Relaxed structures: P21/m V2O5(001) on R-3m RbErS2(0001)

4 cells of V2O5(001) on 6 of RbErS2(0001), with [1-10] along [1-100]; the film is strained by −2.4% and −4.0% in the plane and +4.8% along its normal. The learned potential PET-MAD placed the film on the substrate, for up to three pairs of terminations. DFT then relaxed up to 6 Å on each side of the interface, with the rest of the substrate held and the rest of the film rigid, and the same atoms of each slab alone.

The interface (18 Er, 120 O, 18 Rb, 36 S and 48 V atoms), relaxed in r2SCAN+rVV10:
240
Lattice="-5.9989 -3.4635 0 5.9989 -10.3904 0 0 0 60.48" pbc="T T F"
Rb 1.977 -10.403 7.166
Rb -0.022 -6.94 7.166
Rb -2.022 -3.477 7.166
S 3.993 -11.547 9.23
S 1.993 -8.083 9.23
S -0.007 -4.62 9.23
S -0.001 -11.543 9.25
S -2.001 -8.079 9.25
S -4.001 -4.616 9.25
Er 1.978 -12.71 10.743
Er -0.021 -9.246 10.743
Er 4.009 -9.231 10.709
Er -2.021 -5.783 10.743
Er 2.01 -5.767 10.709
Er 0.01 -2.304 10.709
S 2.009 -10.382 12.229
S 5.984 -10.396 12.228
S 0.009 -6.919 12.229
S 3.984 -6.933 12.228
S -1.99 -3.455 12.229
S 1.985 -3.469 12.228
Rb 0 -11.545 14.547
Rb -2 -8.082 14.547
Rb 2 -8.082 14.547
Rb -3.999 -4.618 14.547
Rb 0 -4.618 14.547
Rb -2 -1.155 14.547
S 0 -9.236 16.89
S 3.999 -9.236 16.89
S -2 -5.772 16.89
S 2 -5.772 16.89
S -3.999 -2.309 16.89
S 0 -2.309 16.89
Er 2 -10.39 18.351
Er 0 -6.927 18.351
Er 3.999 -6.927 18.351
Er -2 -3.464 18.351
Er 2 -3.463 18.351
Er 0 0 18.351
S 0 -11.545 19.812
S -2 -8.082 19.812
S 2 -8.082 19.812
S -3.999 -4.618 19.812
S 0 -4.618 19.812
S -2 -1.155 19.812
Rb 0 -9.236 22.155
Rb 3.999 -9.236 22.155
Rb -2 -5.772 22.155
Rb 2 -5.772 22.155
Rb -3.999 -2.309 22.155
Rb 0 -2.309 22.155
S 0.011 -13.838 24.477
S 1.981 -10.382 24.494
S -3.989 -6.92 24.466
S -0.003 -6.935 24.48
S 3.995 -6.931 24.494
S -1.993 -3.462 24.464
Er -0.015 -11.558 25.998
Er 4.008 -11.532 25.955
Er -2.024 -8.08 25.975
Er 1.999 -8.062 26.006
Er -3.98 -4.61 25.979
Er 0.023 -4.62 25.957
S 0.023 -2.297 27.313
S 3.985 -9.25 27.381
S -0.033 -9.216 27.377
S -1.975 -5.76 27.382
S 1.989 -5.753 27.394
S -3.961 -2.318 27.374
Rb 1.753 -10.491 29.647
Rb -1.547 -3.474 29.766
Rb -0.992 -7.429 30.06
O 2.955 -8.73 31.414
O -2.985 -5.371 31.395
O 2.925 -5.325 31.394
O -3.037 -1.848 31.416
O 0.671 -12.22 32.82
O 0.659 -8.76 32.794
O 0.637 -5.319 32.81
O 0.666 -1.856 32.805
V 2.521 -12.246 32.949
V 2.532 -8.762 32.936
V -3.481 -5.331 32.908
V 2.492 -5.319 32.916
O 2.504 -10.499 33.524
O -3.505 -7.048 33.524
O 2.496 -7.033 33.549
O -3.496 -3.589 33.512
O -1.724 -8.766 33.765
O 4.279 -8.763 33.796
O -1.736 -5.313 33.801
O -1.721 -1.844 33.797
V -0.183 -12.23 34.323
V -0.192 -8.77 34.309
V -0.201 -5.308 34.335
V -0.179 -1.842 34.317
O 0.119 -10.496 34.806
O 0.11 -7.042 34.809
O -5.873 -3.574 34.804
O 0.115 -3.575 34.809
O 1.852 -12.239 35.177
O 1.838 -8.773 35.184
O -4.159 -5.314 35.182
O 1.833 -5.31 35.189
V 2.135 -10.503 35.721
V -3.868 -7.046 35.725
V 2.134 -7.043 35.723
V -3.866 -3.584 35.723
O 3.674 -10.501 36.241
O -2.328 -7.045 36.242
O 3.672 -7.044 36.244
O -2.326 -3.582 36.241
O -0.555 -12.226 36.489
O -0.564 -8.764 36.492
O -0.562 -5.3 36.49
O -0.561 -1.834 36.493
V -0.585 -10.476 37.132
V 5.413 -10.476 37.132
V -0.585 -7.016 37.132
V -0.586 -3.548 37.132
O 1.279 -10.512 37.181
O 1.275 -7.05 37.184
O -4.719 -3.584 37.184
O 1.276 -3.583 37.187
O -0.933 -10.445 38.653
O 5.066 -10.445 38.653
O 2.869 -8.863 38.661
O -0.933 -6.982 38.653
O -3.13 -5.399 38.661
O 2.869 -5.399 38.661
O -0.933 -3.518 38.653
O -3.13 -1.935 38.661
O 0.7 -12.239 40.138
O 0.7 -8.776 40.138
O 0.7 -5.312 40.138
O 0.7 -1.849 40.138
V 2.545 -12.275 40.202
V 2.545 -8.811 40.202
V -3.454 -5.348 40.202
V 2.545 -5.348 40.202
O 2.549 -10.506 40.844
O -3.45 -7.042 40.844
O 2.549 -7.042 40.844
O -3.45 -3.579 40.844
O -1.677 -8.701 41.042
O 4.322 -8.701 41.042
O -1.677 -5.237 41.042
O -1.677 -1.774 41.042
V -0.166 -12.267 41.614
V -0.166 -8.803 41.614
V -0.166 -5.34 41.614
V -0.166 -1.876 41.614
O 0.112 -10.528 42.143
O 0.112 -7.065 42.143
O -5.887 -3.601 42.143
O 0.112 -3.601 42.143
O 1.866 -12.242 42.504
O 1.866 -8.778 42.504
O -4.133 -5.315 42.504
O 1.866 -5.315 42.504
V 2.139 -10.502 43.036
V -3.86 -7.039 43.036
V 2.139 -7.039 43.036
V -3.86 -3.575 43.036
O 3.652 -10.607 43.608
O -2.347 -7.143 43.608
O 3.652 -7.143 43.608
O -2.347 -3.68 43.608
O -0.569 -12.265 43.8
O -0.569 -8.802 43.8
O -0.569 -5.338 43.8
O -0.569 -1.875 43.8
V -0.575 -10.497 44.443
V 5.424 -10.497 44.443
V -0.575 -7.034 44.443
V -0.575 -3.57 44.443
O 1.273 -10.532 44.509
O 1.274 -7.068 44.509
O -4.725 -3.605 44.509
O 1.274 -3.605 44.509
O -0.897 -10.445 45.984
O 5.101 -10.445 45.984
O 2.904 -8.863 45.993
O -0.897 -6.982 45.984
O -3.095 -5.399 45.993
O 2.904 -5.399 45.993
O -0.897 -3.518 45.984
O -3.095 -1.936 45.993
V 2.591 -12.297 47.521
O 0.736 -12.239 47.469
O 0.736 -8.776 47.469
V 2.591 -8.834 47.521
V -3.408 -5.37 47.521
V 2.591 -5.37 47.521
O 0.736 -5.312 47.469
O 0.736 -1.849 47.469
O 2.581 -10.532 48.133
O -3.418 -7.068 48.133
O 2.581 -7.068 48.133
O -3.418 -3.605 48.133
O -1.652 -8.776 48.425
O 4.347 -8.776 48.425
O -1.652 -5.313 48.425
O -1.652 -1.849 48.425
V -0.116 -12.242 48.938
V -0.116 -8.778 48.938
V -0.116 -5.315 48.938
V -0.116 -1.852 48.938
O 0.166 -10.512 49.474
O 0.166 -7.049 49.474
O -5.833 -3.585 49.474
O 0.166 -3.585 49.474
O 1.89 -12.254 49.868
O 1.89 -8.79 49.868
O -4.109 -5.327 49.868
O 1.89 -5.327 49.868
V 2.149 -10.524 50.417
V -3.85 -7.061 50.417
V 2.149 -7.061 50.417
V -3.85 -3.597 50.417
O 3.699 -10.522 50.903
O -2.3 -7.059 50.903
O 3.699 -7.058 50.903
O -2.3 -3.595 50.903
O -0.523 -12.242 51.181
O -0.523 -8.778 51.181
O -0.523 -5.315 51.181
O -0.523 -1.851 51.181
V -0.565 -10.492 51.806
V 5.434 -10.492 51.806
V -0.565 -7.029 51.806
V -0.565 -3.566 51.806
O 1.326 -10.523 51.892
O 1.326 -7.059 51.892
O -4.673 -3.596 51.892
O 1.326 -3.596 51.892
O -0.991 -10.479 53.301
O 5.008 -10.479 53.301
O -0.991 -7.016 53.301
O -0.991 -3.552 53.301

The strained slab of P21/m V2O5(001) alone (120 O and 48 V atoms), relaxed in r2SCAN+rVV10:
168
Lattice="-5.9989 -3.4635 0 5.9989 -10.3904 0 0 0 35.84" pbc="T T F"
O 2.971 -8.777 6.991
O -3.027 -5.314 6.991
O 2.971 -5.314 6.991
O -3.028 -1.85 6.991
O 0.669 -12.232 8.404
O 0.669 -8.769 8.404
O 0.669 -5.305 8.404
O 0.669 -1.842 8.404
V 2.538 -12.239 8.486
V 2.538 -8.775 8.486
V -3.46 -5.312 8.486
V 2.538 -5.312 8.486
O 2.525 -10.505 9.119
O -3.474 -7.041 9.119
O 2.525 -7.041 9.119
O -3.474 -3.578 9.119
O -1.712 -8.769 9.387
O 4.287 -8.769 9.387
O -1.712 -5.306 9.387
O -1.712 -1.842 9.387
V -0.168 -12.23 9.888
V -0.168 -8.767 9.888
V -0.168 -5.303 9.888
V -0.168 -1.84 9.888
O 0.121 -10.499 10.411
O 0.121 -7.035 10.411
O -5.878 -3.572 10.411
O 0.121 -3.572 10.411
O 1.844 -12.237 10.791
O 1.844 -8.774 10.791
O -4.155 -5.31 10.791
O 1.844 -5.31 10.791
V 2.144 -10.507 11.314
V -3.854 -7.043 11.314
V 2.144 -7.043 11.314
V -3.854 -3.58 11.314
O 3.68 -10.506 11.84
O -2.319 -7.042 11.84
O 3.68 -7.042 11.84
O -2.319 -3.579 11.84
O -0.557 -12.219 12.101
O -0.557 -8.755 12.101
O -0.557 -5.292 12.101
O -0.557 -1.828 12.101
V -0.569 -10.458 12.731
V 5.43 -10.458 12.731
V -0.569 -6.995 12.731
V -0.569 -3.531 12.731
O 1.287 -10.509 12.784
O 1.287 -7.045 12.784
O -4.712 -3.582 12.784
O 1.287 -3.582 12.784
O -0.923 -10.423 14.253
O 5.076 -10.423 14.253
O 2.879 -8.84 14.261
O -0.923 -6.96 14.253
O -3.12 -5.377 14.261
O 2.879 -5.377 14.261
O -0.923 -3.496 14.253
O -3.12 -1.913 14.261
O 0.711 -12.217 15.739
O 0.711 -8.754 15.739
O 0.711 -5.29 15.739
O 0.711 -1.826 15.739
V 2.555 -12.252 15.802
V 2.555 -8.789 15.802
V -3.444 -5.325 15.802
V 2.555 -5.325 15.802
O 2.56 -10.483 16.444
O -3.439 -7.02 16.444
O 2.56 -7.02 16.444
O -3.439 -3.556 16.444
O -1.667 -8.678 16.642
O 4.332 -8.678 16.642
O -1.667 -5.215 16.642
O -1.667 -1.752 16.642
V -0.156 -12.245 17.214
V -0.155 -8.781 17.214
V -0.156 -5.318 17.214
V -0.155 -1.854 17.214
O 0.123 -10.506 17.743
O 0.123 -7.042 17.743
O -5.876 -3.579 17.743
O 0.123 -3.579 17.743
O 1.876 -12.219 18.104
O 1.876 -8.756 18.104
O -4.123 -5.292 18.104
O 1.876 -5.292 18.104
V 2.149 -10.48 18.636
V -3.85 -7.016 18.636
V 2.149 -7.016 18.636
V -3.85 -3.553 18.636
O 3.663 -10.584 19.208
O -2.336 -7.121 19.208
O 3.663 -7.121 19.208
O -2.336 -3.657 19.208
O -0.558 -12.243 19.4
O -0.558 -8.78 19.4
O -0.558 -5.316 19.4
O -0.558 -1.853 19.4
V -0.565 -10.475 20.043
V 5.434 -10.475 20.043
V -0.565 -7.011 20.043
V -0.565 -3.548 20.043
O 1.284 -10.509 20.109
O 1.284 -7.046 20.109
O -4.715 -3.582 20.109
O 1.284 -3.582 20.109
O -0.887 -10.423 21.584
O 5.112 -10.423 21.584
O 2.915 -8.84 21.593
O -0.887 -6.96 21.584
O -3.084 -5.377 21.593
O 2.915 -5.377 21.593
O -0.887 -3.496 21.584
O -3.084 -1.913 21.593
V 2.601 -12.275 23.121
O 0.746 -12.217 23.07
O 0.746 -8.754 23.07
V 2.601 -8.811 23.121
V -3.398 -5.348 23.121
O 0.746 -5.29 23.07
V 2.601 -5.348 23.121
O 0.746 -1.827 23.07
O 2.592 -10.509 23.733
O -3.407 -7.046 23.733
O 2.591 -7.046 23.733
O -3.407 -3.582 23.733
O -1.641 -8.754 24.026
O 4.357 -8.754 24.026
O -1.642 -5.29 24.026
O -1.641 -1.827 24.026
V -0.105 -12.22 24.538
V -0.105 -8.756 24.538
V -0.105 -5.293 24.538
V -0.105 -1.829 24.538
O 0.177 -10.49 25.074
O 0.177 -7.027 25.074
O -5.822 -3.563 25.074
O 0.177 -3.563 25.074
O 1.9 -12.232 25.468
O 1.901 -8.768 25.468
O -4.098 -5.304 25.468
O 1.9 -5.304 25.468
V 2.159 -10.502 26.017
V -3.84 -7.038 26.017
V 2.159 -7.038 26.017
V -3.84 -3.575 26.017
O 3.709 -10.5 26.503
O -2.289 -7.036 26.503
O 3.709 -7.036 26.503
O -2.289 -3.573 26.503
O -0.513 -12.22 26.781
O -0.513 -8.756 26.781
O -0.513 -5.293 26.781
O -0.513 -1.829 26.781
V -0.555 -10.47 27.406
V 5.444 -10.47 27.406
V -0.555 -7.007 27.406
V -0.555 -3.543 27.406
O 1.336 -10.5 27.492
O 1.336 -7.037 27.492
O -4.662 -3.573 27.492
O 1.337 -3.573 27.492
O -0.981 -10.457 28.901
O 5.018 -10.457 28.901
O -0.981 -6.994 28.901
O -0.981 -3.53 28.901
